Relaxed surfaces of TaMoC2 (P63/mmc)

Miller indices refer to the conventional cell with roughly a = 3.0 Å, c = 10.8 Å. A slab's termination, or an adsorbate's site, needn't be the most stable one. Unless it was free, the lattice is the bulk crystal's, which may come from another functional.

A (10-12) slab (20 C, 10 Mo and 10 Ta atoms), relaxed in r2SCAN:
40
Lattice="2.9879 0 0 0 12.4771 0 0 0 27.1034" pbc="T T F"
C 0 7.998 7.706
Mo 1.494 6.585 7.82
C 1.494 4.692 8.715
Ta 1.494 9.149 8.743
Ta 0 3.024 8.907
C 1.494 1.556 9.179
C 1.494 7.2 9.818
Mo 1.494 11.885 10.013
Mo 0 5.568 10.075
C 0 10.298 10.112
C 0 3.596 11.011
Ta 0 8.223 11.144
Ta 1.494 1.925 11.263
C 0 0.21 11.371
C 0 6.145 12.187
Mo 0 10.761 12.335
Mo 1.494 4.531 12.394
C 1.494 9.15 12.556
C 1.494 2.581 13.421
Ta 0 0.872 13.552
Ta 1.494 7.111 13.552
C 1.494 11.641 13.682
C 1.494 5.072 14.547
Mo 1.494 9.69 14.709
Mo 0 3.46 14.768
C 0 8.077 14.916
C 0 1.535 15.732
Ta 1.494 12.297 15.84
Ta 0 5.999 15.959
C 0 10.626 16.092
C 0 3.924 16.992
Mo 0 8.654 17.028
Mo 1.494 2.336 17.091
C 1.494 7.022 17.285
C 1.494 0.188 17.925
Ta 0 11.198 18.196
Ta 1.494 5.073 18.361
C 1.494 9.53 18.389
Mo 1.494 7.637 19.284
C 0 6.224 19.397
